Relaxed surfaces of MnAl3Ca2 (P4332)

Miller indices refer to the conventional cell with roughly a = 8.0 Å. A slab's termination, or an adsorbate's site, needn't be the most stable one. Unless it was free, the lattice is the bulk crystal's, which may come from another functional.

A (111) slab (72 Al, 48 Ca and 24 Mn atoms, net moment 0.2 μB), relaxed in r2SCAN with the first 56 atoms held:
144
Lattice="11.2738 0 0 0 19.5127 0 0 0 28.8277" pbc="T T F"
Ca 5.634 0.048 12.108
Ca 8.483 4.87 12.121
Ca 5.61 9.751 12.117
Ca 11.271 9.804 12.108
Ca 2.846 14.627 12.121
Ca 11.247 19.508 12.117
Ca 2.821 4.879 12.174
Ca 8.458 14.636 12.174
Al 0.05 3.181 12.698
Al 5.687 3.34 12.711
Al 2.731 8.139 12.705
Mn 8.465 8.139 12.705
Al 5.687 12.937 12.698
Al 0.05 13.097 12.711
Mn 2.829 17.895 12.705
Al 8.368 17.895 12.705
Ca 8.458 1.642 13.235
Ca 2.821 11.398 13.235
Ca 2.846 1.651 13.288
Ca 5.61 6.527 13.292
Ca 11.271 6.474 13.301
Ca 8.483 11.407 13.288
Ca 5.634 16.23 13.301
Ca 11.247 16.283 13.292
Al 8.406 6.481 14.931
Al 9.913 8.923 14.92
Al 7.046 9.008 14.926
Al 2.769 16.238 14.931
Al 4.276 18.679 14.92
Al 1.409 18.764 14.926
Al 5.725 1.636 15.004
Mn 11.264 1.636 15.004
Al 9.816 3.986 15.003
Mn 7.046 4.068 15.014
Mn 1.409 8.961 14.993
Al 4.179 9.042 15.005
Al 0.088 11.392 15.004
Mn 5.627 11.392 15.004
Al 4.179 13.743 15.003
Mn 1.409 13.824 15.014
Mn 7.046 18.717 14.993
Al 9.816 18.798 15.005
Al 1.409 4.02 15.081
Al 4.276 4.106 15.087
Al 2.769 6.547 15.077
Al 7.046 13.777 15.081
Al 9.913 13.862 15.087
Al 8.406 16.303 15.077
Ca 2.846 1.621 16.719
Ca 11.247 6.502 16.716
Ca 5.634 6.555 16.706
Ca 8.483 11.377 16.719
Ca 5.61 16.258 16.716
Ca 11.271 16.311 16.706
Ca 8.458 1.63 16.773
Ca 2.821 11.386 16.773
Ca 0.005 3.24 7.525
Ca 11.255 13.003 7.536
Ca 2.809 17.92 7.52
Ca 8.483 17.889 7.509
Ca 8.465 8.129 7.568
Al 2.718 1.594 8.242
Al 11.129 6.403 8.234
Al 8.577 11.257 8.232
Al 0.039 16.234 8.171
Al 5.613 16.489 8.241
Mn 8.528 1.588 8.273
Al 5.749 6.673 8.331
Mn 2.756 11.442 8.351
Ca 5.603 0.272 8.604
Ca 8.292 4.802 8.63
Ca 2.96 4.992 8.55
Ca 0.149 9.628 8.62
Ca 5.549 9.849 8.593
Ca 8.261 14.536 8.612
Ca 3.022 14.591 8.617
Ca 11.253 19.469 8.758
Al 9.942 2.451 10.349
Mn 1.438 2.477 10.412
Al 7.001 2.521 10.374
Al 4.177 2.562 10.423
Al 0.118 4.845 10.411
Mn 5.607 4.91 10.41
Mn 1.397 7.276 10.395
Al 4.155 7.254 10.429
Al 2.789 9.67 10.368
Al 4.336 12.209 10.357
Mn 7.062 12.195 10.385
Al 1.339 12.306 10.383
Al 9.819 12.312 10.407
Al 5.707 14.665 10.437
Mn 11.233 14.654 10.387
Al 1.412 17.01 10.445
Al 9.777 16.956 10.381
Mn 7.048 17.069 10.423
Al 8.392 19.442 10.354
Al 2.757 0.052 10.481
Al 7.093 7.295 10.519
Al 9.912 7.345 10.473
Al 8.417 9.779 10.481
Al 4.251 17.147 10.46
Al 0.033 0.053 17.297
Mn 2.826 4.892 17.317
Al 8.416 4.909 17.284
Al 0.026 9.709 17.291
Al 5.695 9.816 17.295
Al 2.744 14.649 17.287
Mn 8.466 14.65 17.309
Al 5.66 19.464 17.288
Ca 5.657 3.272 17.878
Ca 2.84 8.165 17.887
Ca 5.625 12.992 17.88
Ca 8.458 8.146 17.974
Ca 2.823 17.894 18
Ca 8.427 17.905 18.009
Ca 0.001 3.269 18.054
Ca 0.007 12.984 18.051
Al 2.825 3.234 19.483
Al 1.444 5.778 19.53
Al 5.677 8.161 19.542
Al 8.394 12.985 19.507
Al 7.021 15.456 19.51
Al 9.871 15.467 19.471
Al 4.254 0.837 19.574
Al 7.042 0.829 19.626
Al 9.851 0.824 19.623
Al 4.304 5.688 19.566
Mn 7.058 5.703 19.62
Al 9.812 5.737 19.557
Mn 0.026 8.133 19.631
Al 9.87 10.516 19.563
Al 2.815 13.019 19.638
Al 4.201 15.428 19.562
Mn 1.378 15.471 19.648
Al 11.257 17.918 19.565
Mn 1.399 0.796 19.68
Al 8.433 3.304 19.65
Al 1.43 10.528 19.679
Al 4.282 10.605 19.704
Mn 7.063 10.587 19.652
Mn 5.614 17.875 19.666
Ca 5.586 3.242 21.262
Ca 2.903 8.101 21.266
Ca 5.642 13.101 21.268

A (111) slab (72 Al, 48 Ca and 24 Mn atoms), relaxed in r2SCAN with the first 48 atoms held:
144
Lattice="11.2738 0 0 0 19.5127 0 0 0 28.291" pbc="T T F"
Al 0.05 3.181 12.108
Al 5.687 3.34 12.121
Al 2.731 8.139 12.115
Mn 8.465 8.139 12.115
Al 5.687 12.937 12.108
Al 0.05 13.097 12.121
Mn 2.829 17.895 12.115
Al 8.368 17.895 12.115
Ca 8.458 1.642 12.645
Ca 2.821 11.398 12.645
Ca 2.846 1.651 12.698
Ca 5.61 6.527 12.702
Ca 11.271 6.474 12.711
Ca 8.483 11.407 12.698
Ca 5.634 16.23 12.711
Ca 11.247 16.283 12.702
Al 8.406 6.481 14.341
Al 9.913 8.923 14.331
Al 7.046 9.008 14.337
Al 2.769 16.238 14.341
Al 4.276 18.679 14.331
Al 1.409 18.764 14.337
Al 5.725 1.636 14.414
Mn 11.264 1.636 14.414
Al 9.816 3.986 14.413
Mn 7.046 4.068 14.424
Mn 1.409 8.961 14.404
Al 4.179 9.042 14.415
Al 0.088 11.392 14.414
Mn 5.627 11.392 14.414
Al 4.179 13.743 14.413
Mn 1.409 13.824 14.424
Mn 7.046 18.717 14.404
Al 9.816 18.798 14.415
Al 1.409 4.02 14.491
Al 4.276 4.106 14.497
Al 2.769 6.547 14.487
Al 7.046 13.777 14.491
Al 9.913 13.862 14.497
Al 8.406 16.303 14.487
Ca 2.846 1.621 16.13
Ca 11.247 6.502 16.126
Ca 5.634 6.555 16.117
Ca 8.483 11.377 16.13
Ca 5.61 16.258 16.126
Ca 11.271 16.311 16.117
Ca 8.458 1.63 16.183
Ca 2.821 11.386 16.183
Al 2.862 1.611 7.758
Mn 8.459 1.676 7.805
Al 11.231 6.507 7.774
Al 5.649 6.576 7.79
Mn 2.822 11.433 7.805
Al 8.499 11.367 7.758
Al 0.012 16.332 7.79
Al 5.594 16.264 7.774
Ca 2.818 4.896 7.91
Ca 8.461 4.991 7.926
Ca 5.722 9.723 7.938
Ca 11.188 9.733 7.924
Ca 2.824 14.747 7.926
Ca 8.455 14.652 7.91
Ca 0.085 19.479 7.938
Ca 5.551 19.489 7.924
Al 10.021 2.459 9.721
Al 6.948 2.571 9.737
Al 2.765 9.642 9.708
Al 4.384 12.216 9.721
Al 1.312 12.328 9.737
Al 8.402 19.399 9.708
Mn 1.451 2.449 9.816
Mn 5.608 4.918 9.826
Mn 1.382 7.299 9.833
Mn 7.088 12.205 9.816
Mn 11.245 14.675 9.826
Mn 7.019 17.055 9.833
Al 2.773 0.031 9.922
Al 4.202 2.569 9.853
Al 0.101 4.848 9.857
Al 4.121 7.258 9.859
Al 7.081 7.296 9.915
Al 9.891 7.384 9.908
Al 8.41 9.787 9.922
Al 9.839 12.325 9.853
Al 5.738 14.605 9.857
Al 9.757 17.014 9.859
Al 1.444 17.052 9.915
Al 4.254 17.14 9.908
Ca 5.637 0.046 11.492
Ca 8.481 4.875 11.498
Ca 0 9.802 11.492
Ca 5.615 9.752 11.494
Ca 2.844 14.632 11.498
Ca 11.252 19.509 11.494
Ca 2.819 4.883 11.581
Ca 8.456 14.639 11.581
Al 0.041 0.071 16.721
Mn 2.827 4.887 16.73
Al 8.394 4.908 16.721
Al 0.03 9.694 16.713
Al 5.678 9.827 16.721
Mn 8.464 14.644 16.73
Al 2.757 14.664 16.721
Al 5.667 19.45 16.713
Ca 5.636 3.214 17.33
Ca 11.24 3.278 17.331
Ca 8.457 8.146 17.29
Ca 2.844 8.16 17.321
Ca -0.001 12.971 17.33
Ca 5.603 13.035 17.331
Ca 2.82 17.903 17.29
Ca 8.481 17.916 17.321
Al 2.744 3.216 18.935
Al 8.381 12.972 18.935
Al 4.189 0.748 19.005
Al 4.294 5.655 18.951
Mn 7.027 5.682 19.041
Al 1.412 5.777 18.966
Al 9.808 5.769 18.982
Mn 0.011 8.137 19.04
Al 5.718 8.15 18.983
Al 9.826 10.504 19.005
Mn 1.39 15.439 19.041
Al 9.93 15.412 18.951
Al 4.171 15.525 18.982
Al 7.049 15.533 18.966
Al 0.081 17.906 18.983
Mn 5.648 17.894 19.04
Mn 1.379 0.835 19.06
Al 7.059 0.761 19.082
Al 9.907 0.876 19.089
Al 8.397 3.284 19.073
Al 1.422 10.517 19.082
Al 4.27 10.632 19.089
Mn 7.016 10.592 19.06
Al 2.76 13.04 19.073
Ca 5.552 3.217 20.677
Ca 0.006 3.339 20.682
Ca 2.884 8.099 20.682
Ca 11.189 12.973 20.677
Ca 5.643 13.095 20.682
Ca 8.521 17.856 20.682
Ca 8.443 8.156 20.752
Ca 2.806 17.912 20.752

A (100) slab (48 Al, 32 Ca and 16 Mn atoms), relaxed in r2SCAN:
96
Lattice="11.2609 0 0 0 11.2738 0 0 0 30.9933" pbc="T T F"
Ca 0.034 0.03 7.533
Ca 5.665 5.667 7.533
Mn 8.511 1.415 8.595
Al 2.899 4.291 8.565
Mn 2.881 7.052 8.595
Al 8.529 9.928 8.565
Al 2.642 1.457 8.708
Al 8.364 4.244 8.675
Al 8.273 7.094 8.708
Al 2.734 9.881 8.675
Ca 5.587 2.688 9.427
Ca 11.249 3.037 9.423
Ca 11.217 8.324 9.427
Ca 5.619 8.674 9.423
Mn 1.362 0.001 10.548
Al 7.085 0.059 10.501
Al 9.964 0.077 10.481
Mn 6.992 5.638 10.548
Al 1.455 5.696 10.501
Al 4.333 5.714 10.481
Al 4.115 0.036 10.592
Al 9.745 5.673 10.592
Ca 8.472 2.817 11.529
Ca 2.8 2.852 11.53
Ca 2.842 8.454 11.529
Ca 8.43 8.489 11.53
Al 5.667 4.137 12.435
Al 0.036 9.774 12.435
Al 0.057 1.427 12.506
Mn 5.641 1.373 12.465
Mn 0.011 7.01 12.465
Al 5.687 7.064 12.506
Al 0.035 4.275 12.568
Al 5.665 9.912 12.568
Ca 2.842 5.627 13.507
Ca 8.423 5.601 13.545
Ca 2.793 11.238 13.545
Ca 8.472 11.264 13.507
Al 4.172 2.761 14.423
Al 9.803 8.398 14.423
Al 7.023 2.719 14.495
Mn 1.389 2.806 14.499
Al 1.393 8.355 14.495
Mn 7.02 8.443 14.499
Al 9.875 2.752 14.571
Al 4.244 8.389 14.571
Ca 5.613 5.594 15.49
Ca 11.203 5.62 15.509
Ca 11.243 11.231 15.49
Ca 5.572 11.257 15.509
Al 2.75 4.262 16.423
Al 8.381 9.899 16.423
Al 2.708 1.393 16.501
Mn 8.413 1.39 16.491
Mn 2.783 7.027 16.491
Al 8.338 7.03 16.501
Al 8.381 4.171 16.568
Al 2.751 9.807 16.568
Ca 5.58 2.798 17.444
Ca 11.21 8.435 17.444
Ca 11.247 2.835 17.486
Ca 5.617 8.472 17.486
Al 9.89 0.036 18.436
Al 4.26 5.672 18.436
Al 7.062 0.051 18.498
Mn 6.991 5.618 18.535
Al 1.431 5.687 18.498
Mn 1.361 11.255 18.535
Al 4.127 0.042 18.566
Al 9.757 5.679 18.566
Ca 2.812 2.836 19.456
Ca 8.484 2.799 19.459
Ca 2.854 8.436 19.459
Ca 8.442 8.473 19.456
Mn 5.674 1.364 20.435
Al 5.679 4.1 20.389
Mn 0.044 7.001 20.435
Al 0.048 9.737 20.389
Al 0.068 1.463 20.495
Al 0.069 4.347 20.509
Al 5.699 7.1 20.495
Al 5.699 9.984 20.509
Ca 3.045 5.623 21.569
Ca 8.316 5.609 21.556
Ca 2.685 11.246 21.556
Ca 8.675 11.26 21.569
Al 4.239 2.701 22.292
Al 7.092 2.652 22.303
Al 1.462 8.289 22.303
Al 9.869 8.337 22.292
Mn 1.415 2.911 22.399
Al 9.919 2.899 22.386
Al 4.288 8.535 22.386
Mn 7.046 8.548 22.399
Ca 5.646 0.053 23.473
Ca 0.015 5.69 23.473

A (211) slab (48 Al, 32 Ca and 16 Mn atoms, net moment 0.6 μB), relaxed in r2SCAN with the first 33 atoms held:
96
Lattice="11.2738 0 0 0 13.7946 0 0 0 27.9884" pbc="T T F"
Al 4.179 12.161 11.645
Al 0.088 0.583 12.428
Mn 5.627 0.583 12.428
Ca 5.634 5.711 12.435
Ca 11.247 5.764 12.444
Mn 2.829 7.48 12.428
Al 8.368 7.48 12.428
Ca 5.634 9.249 12.421
Ca 11.247 9.196 12.412
Al 4.179 2.799 13.21
Mn 1.409 2.872 13.248
Al 7.046 2.805 13.295
Al 9.913 2.883 13.329
Al 2.769 5.175 13.974
Ca 8.458 10.376 14.014
Al 0.05 12.006 14.021
Ca 8.483 13.791 14.04
Al 8.406 5.188 14.134
Ca 2.846 10.367 14.067
Al 5.687 12.152 14.087
Ca 2.821 13.782 14.093
Al 4.276 7.48 14.778
Al 1.409 7.559 14.812
Mn 7.046 7.492 14.86
Al 9.816 7.565 14.897
Ca 11.271 1.115 15.687
Ca 5.61 1.168 15.696
Al 2.731 2.884 15.68
Mn 8.465 2.884 15.68
Ca 5.61 4.599 15.664
Ca 11.271 4.652 15.673
Al 5.725 9.781 15.68
Mn 11.264 9.781 15.68
Ca 2.844 5.727 7.47
Ca 8.473 5.706 7.452
Ca 2.823 9.233 7.532
Ca 8.465 9.256 7.488
Al 0.029 7.526 7.673
Al 5.608 7.542 7.665
Al 8.464 0.683 7.879
Mn 7.01 2.861 8.379
Al 9.887 2.886 8.437
Al 4.26 2.976 8.453
Al 1.436 3.055 8.528
Ca 5.561 0.057 8.928
Ca 0.096 0.088 8.978
Al 5.701 5.185 9.119
Mn 11.239 5.187 9.1
Ca 11.272 10.333 9.23
Mn 8.48 12.154 9.235
Ca 5.61 10.361 9.253
Al 2.816 11.962 9.253
Al 9.761 7.395 9.924
Al 1.425 7.411 10.008
Al 4.262 7.496 10.036
Mn 7.037 7.45 9.963
Al 8.394 9.779 10.665
Ca 2.823 1.143 10.79
Al 5.661 2.79 10.825
Ca 2.838 4.634 10.826
Ca 8.454 4.571 10.804
Ca 8.482 1.142 10.893
Al 0.038 2.932 10.864
Al 2.77 9.782 10.887
Al 9.944 12.104 11.52
Al 7.009 12.169 11.534
Mn 1.412 12.097 11.594
Al 9.846 12.001 16.488
Al 1.362 12.016 16.642
Mn 7.045 12.079 16.561
Al 4.311 12.096 16.662
Al 5.672 7.436 17.228
Ca 2.845 9.187 17.236
Al 8.41 0.596 17.252
Ca 8.451 5.662 17.347
Al 0.038 7.539 17.286
Ca 8.472 9.177 17.335
Ca 2.828 5.726 17.399
Al 2.758 0.582 17.524
Al 7.012 2.929 17.994
Al 9.909 2.869 18.002
Mn 1.371 2.902 18.092
Al 4.184 2.927 18.052
Al 8.479 12.153 18.827
Al 0.024 5.146 18.865
Mn 5.596 5.113 18.93
Mn 2.845 11.947 18.925
Ca 5.688 0.162 19.043
Ca 11.179 0.098 19.068
Ca 5.74 10.283 19.127
Ca 11.192 10.269 19.208
Al 7.044 7.249 19.591
Al 9.893 7.277 19.661
Al 4.321 7.459 19.677
Mn 1.347 7.4 19.784
Al 2.816 9.583 20.258

A (310) slab (72 Al, 48 Ca and 24 Mn atoms), relaxed in r2SCAN:
144
Lattice="7.9677 0 0 0 25.2033 0 0 0 30.1542" pbc="T T F"
Mn 1.134 20.105 7.718
Al 4.914 13.812 7.791
Ca 1.989 12.603 7.972
Ca 2.044 0.132 8.092
Ca 3.887 6.37 8.082
Ca 4.138 19.051 8.071
Mn 3.064 15.689 8.248
Al 2.874 3.33 8.33
Al 3.033 9.559 8.295
Al 2.978 22.106 8.345
Al 1.282 17.655 8.806
Al 4.926 11.338 8.88
Al 0.923 5.001 9
Al 4.901 23.977 9.032
Ca 5.97 3.668 9.249
Ca 7.876 9.926 9.169
Ca 6.185 16.353 9.193
Ca 7.875 22.644 9.296
Mn 6.898 13.175 9.393
Al 7.117 19.532 9.407
Al 6.963 0.549 9.458
Al 6.882 6.793 9.457
Al 1.019 15.025 9.882
Mn 0.917 2.47 9.996
Mn 4.985 8.805 9.969
Al 4.973 21.468 10.152
Al 3.208 17.021 10.627
Ca 3.957 1.3 10.741
Ca 1.972 7.565 10.677
Al 2.953 10.683 10.746
Ca 3.948 13.867 10.719
Ca 2.068 20.161 10.717
Mn 2.94 23.367 10.722
Al 2.95 4.419 10.798
Al 0.885 12.507 11.191
Al 1.045 25.201 11.228
Al 4.91 6.35 11.298
Al 5.113 18.89 11.281
Al 6.956 8.251 11.848
Al 6.933 14.526 11.801
Al 6.991 1.91 11.91
Ca 5.967 11.333 11.936
Ca 0.071 17.614 11.861
Mn 6.986 20.77 11.898
Ca 7.901 5.017 11.97
Ca 5.976 23.948 11.988
Mn 0.972 10.07 12.52
Mn 5.007 16.398 12.541
Al 0.974 22.633 12.492
Al 4.945 3.795 12.657
Ca 1.978 15.102 13.13
Ca 1.972 2.481 13.226
Mn 2.984 5.676 13.196
Ca 4.005 8.827 13.225
Al 2.914 11.929 13.216
Al 3.019 18.182 13.224
Ca 3.967 21.397 13.248
Al 3.016 24.513 13.211
Al 1.053 7.57 13.763
Al 4.899 13.927 13.826
Al 0.942 20.08 13.788
Al 5.023 1.23 13.921
Al 7.042 9.503 14.448
Ca 7.939 12.616 14.397
Al 6.961 15.821 14.373
Al 6.918 22.075 14.392
Ca 0.006 25.179 14.447
Mn 6.941 3.116 14.455
Ca 5.982 6.313 14.453
Ca 5.965 18.907 14.453
Al 0.981 4.981 15.017
Mn 0.988 17.623 15.033
Al 4.965 11.376 15.138
Mn 4.972 23.938 15.121
Al 3.058 6.855 15.707
Ca 1.999 10.045 15.701
Mn 2.957 13.241 15.699
Ca 3.99 16.382 15.707
Ca 1.981 22.654 15.701
Al 2.978 0.537 15.781
Ca 3.955 3.741 15.758
Al 2.934 19.486 15.762
Al 1.039 15.127 16.233
Al 0.915 2.431 16.328
Al 5.037 8.788 16.391
Al 4.926 21.481 16.366
Al 6.898 4.428 16.938
Ca 0.021 7.53 16.93
Ca 5.956 13.876 16.929
Al 7 17.048 16.943
Ca 7.951 20.164 16.906
Al 7.003 23.379 16.929
Ca 5.962 1.255 17.024
Mn 6.968 10.682 16.958
Al 0.962 12.563 17.497
Mn 4.956 6.288 17.635
Mn 1.024 25.163 17.613
Al 4.958 18.928 17.661
Ca 1.983 5.024 18.218
Ca 3.917 11.341 18.185
Al 3.008 14.447 18.244
Ca 1.992 17.613 18.166
Al 2.972 8.106 18.307
Mn 3.002 20.79 18.255
Ca 4.055 23.947 18.293
Al 2.949 1.832 18.353
Al 0.926 10.008 18.856
Al 5.029 16.36 18.926
Al 1.129 22.67 18.872
Al 4.869 3.851 18.963
Ca 7.933 2.491 19.435
Al 6.937 5.675 19.408
Al 6.934 11.939 19.356
Ca 7.94 15.057 19.413
Mn 6.924 18.194 19.432
Ca 6.052 21.4 19.436
Ca 5.956 8.793 19.477
Al 7.193 24.54 19.527
Al 0.989 20.093 20.001
Mn 1.001 7.553 20.186
Mn 4.901 13.887 20.158
Al 5.003 1.332 20.272
Al 2.898 9.564 20.697
Al 2.98 15.809 20.696
Al 3.133 22.03 20.747
Mn 2.914 3.183 20.761
Ca 1.986 12.689 20.905
Ca 3.891 18.917 20.858
Ca 2.202 0.005 20.961
Ca 3.892 6.432 20.985
Al 0.917 17.584 21.122
Al 4.907 11.356 21.154
Al 0.941 5.02 21.274
Al 5.266 23.907 21.348
Al 6.857 13.027 21.825
Al 6.962 19.456 21.809
Mn 7.049 0.67 21.905
Al 7.017 6.798 21.86
Ca 7.871 9.988 22.072
Ca 6.028 16.226 22.062
Ca 0.155 22.51 22.083
Ca 5.973 3.755 22.182
Al 0.931 2.547 22.363
Mn 5.118 21.457 22.436

A (110) slab (24 Al, 16 Ca and 8 Mn atoms), relaxed in r2SCAN:
48
Lattice="7.9677 0 0 0 11.2738 0 0 0 26.1997" pbc="T T F"
Al 3.147 0.046 7.731
Al 6.813 8.409 7.731
Ca 7.888 0.007 8.698
Ca 2.072 8.449 8.698
Ca 2.118 2.792 8.801
Ca 7.841 5.663 8.801
Al 4.943 1.52 9.027
Mn 4.98 4.228 8.997
Al 5.016 6.936 9.027
Al 4.98 9.865 9.005
Al 6.985 2.841 10.249
Al 2.975 5.614 10.249
Mn 6.94 8.471 10.357
Mn 3.02 11.258 10.357
Al 1.079 1.447 11.591
Mn 0.996 4.228 11.591
Al 0.913 7.008 11.591
Al 0.996 9.865 11.566
Ca 6.008 0.026 11.72
Ca 3.952 8.429 11.72
Ca 3.998 2.826 11.767
Ca 5.962 5.63 11.767
Al 7.04 2.855 13.102
Al 2.92 5.6 13.102
Al 6.903 8.492 13.097
Al 3.056 11.237 13.097
Ca 1.978 8.463 14.432
Ca 0.014 11.266 14.432
Ca 2.024 2.793 14.48
Ca 7.936 5.663 14.48
Al 5.063 1.371 14.609
Al 4.98 4.228 14.633
Al 4.896 7.084 14.609
Mn 4.98 9.865 14.608
Mn 7.003 2.834 15.842
Mn 2.956 5.622 15.842
Al 6.958 8.478 15.951
Al 3.001 11.251 15.951
Al 0.96 1.299 17.173
Al 0.996 4.228 17.194
Al 1.032 7.157 17.173
Mn 0.996 9.865 17.202
Ca 6.102 0.026 17.398
Ca 3.857 8.429 17.398
Ca 3.904 2.812 17.502
Ca 6.056 5.644 17.502
Al 7.131 2.772 18.468
Al 2.829 5.683 18.468

A (210) slab (72 Al, 48 Ca and 24 Mn atoms), relaxed in r2SCAN:
144
Lattice="15.9345 0 0 -0.0183 17.8155 0 0 0 26.477" pbc="T T F"
Al 2.856 2.281 7.751
Al 10.823 2.281 7.751
Ca 7.889 3.296 7.841
Ca 15.856 3.296 7.841
Mn 2.893 4.846 8.414
Mn 10.86 4.846 8.414
Mn 1.079 0.379 8.524
Mn 9.047 0.379 8.524
Al 4.822 9.171 8.557
Al 12.789 9.171 8.557
Ca 5.823 6.224 8.725
Ca 13.791 6.224 8.725
Ca 2.037 15.008 8.676
Ca 10.005 15.008 8.676
Al 4.898 3.165 9.304
Al 12.866 3.165 9.304
Al 2.986 7.404 9.309
Al 10.953 7.404 9.309
Al 7.079 16.547 9.33
Al 15.046 16.547 9.33
Al 1.165 12.021 9.429
Al 9.132 12.021 9.429
Ca 0.049 8.951 9.505
Ca 8.016 8.951 9.505
Ca 4.135 0.065 9.587
Ca 12.102 0.065 9.587
Al 0.911 5.73 10.076
Al 8.878 5.73 10.076
Al 7.042 1.347 10.154
Al 15.009 1.347 10.154
Al 2.979 10.188 10.176
Al 10.947 10.188 10.176
Al 5.021 14.896 10.184
Al 12.989 14.896 10.184
Ca 5.906 11.712 10.262
Ca 13.873 11.712 10.262
Ca 1.965 2.639 10.697
Ca 9.933 2.639 10.697
Mn 6.902 3.986 10.942
Mn 14.869 3.986 10.942
Mn 4.904 8.439 11.078
Mn 12.871 8.439 11.078
Al 3.033 13.039 11.053
Al 11.001 13.039 11.053
Al 1.153 17.304 11.053
Al 9.12 17.304 11.053
Ca 0.053 14.259 11.428
Ca 8.02 14.259 11.428
Ca 3.929 5.308 11.531
Ca 11.897 5.308 11.531
Al 6.859 6.669 11.779
Al 14.826 6.669 11.779
Mn 1.039 11.093 11.894
Mn 9.007 11.093 11.894
Mn 3.082 15.644 11.886
Mn 11.049 15.644 11.886
Al 5.05 2.236 11.995
Al 13.017 2.236 11.995
Ca 1.93 7.983 12.344
Ca 9.897 7.983 12.344
Ca 6.033 16.965 12.387
Ca 14 16.965 12.387
Al 6.957 9.417 12.588
Al 14.924 9.417 12.588
Al 0.891 4.865 12.797
Al 8.859 4.865 12.797
Al 5.036 13.894 12.782
Al 13.003 13.894 12.782
Al 3.072 0.4 12.871
Al 11.04 0.4 12.871
Ca 4.041 10.723 13.177
Ca 12.008 10.723 13.177
Ca 0.05 1.762 13.305
Ca 8.018 1.762 13.305
Al 7.053 12.072 13.606
Al 15.021 12.072 13.606
Al 4.897 7.611 13.674
Al 12.864 7.611 13.674
Al 1.051 16.408 13.708
Al 9.018 16.408 13.708
Al 2.978 3.071 13.871
Al 10.946 3.071 13.871
Ca 5.923 4.48 14.132
Ca 13.89 4.48 14.132
Ca 2.052 13.336 14.104
Ca 10.02 13.336 14.104
Al 1.072 10.223 14.504
Al 9.039 10.223 14.504
Mn 4.981 1.375 14.62
Mn 12.949 1.375 14.62
Mn 7.039 14.662 14.571
Mn 15.006 14.662 14.571
Al 2.885 5.815 14.686
Al 10.852 5.815 14.686
Ca 7.928 7.163 14.934
Ca 15.895 7.163 14.934
Ca 4.017 16.03 15.076
Ca 11.984 16.03 15.076
Mn 0.954 4.018 15.41
Mn 8.922 4.018 15.41
Al 5.142 12.999 15.438
Al 13.11 12.999 15.438
Mn 2.959 8.494 15.528
Mn 10.926 8.494 15.528
Al 6.984 17.262 15.464
Al 14.951 17.262 15.464
Ca 5.96 9.848 15.793
Ca 13.927 9.848 15.793
Ca 1.915 0.761 16.229
Ca 9.883 0.761 16.229
Al 6.942 2.264 16.275
Al 14.909 2.264 16.275
Al 3.051 11.129 16.326
Al 11.018 11.129 16.326
Al 1.013 15.385 16.293
Al 8.98 15.385 16.293
Al 4.916 6.728 16.376
Al 12.883 6.728 16.376
Ca 0.136 12.408 16.888
Ca 8.103 12.408 16.888
Ca 4.038 3.514 16.975
Ca 12.005 3.514 16.975
Al 5.12 0.43 17.084
Al 13.087 0.43 17.084
Al 6.944 5.083 17.16
Al 14.912 5.083 17.16
Al 0.916 9.284 17.173
Al 8.884 9.284 17.173
Al 3.094 13.752 17.188
Al 11.061 13.752 17.188
Ca 1.82 6.257 17.721
Ca 9.788 6.257 17.721
Ca 6.018 15.258 17.817
Ca 13.986 15.258 17.817
Al 0.773 3.303 17.94
Al 8.74 3.303 17.94
Mn 5.029 12.073 17.961
Mn 12.996 12.073 17.961
Mn 6.839 7.664 18.076
Mn 14.806 7.664 18.076
Ca 3.883 9.183 18.654
Ca 11.85 9.183 18.654
Al 6.823 10.217 18.728
Al 14.79 10.217 18.728
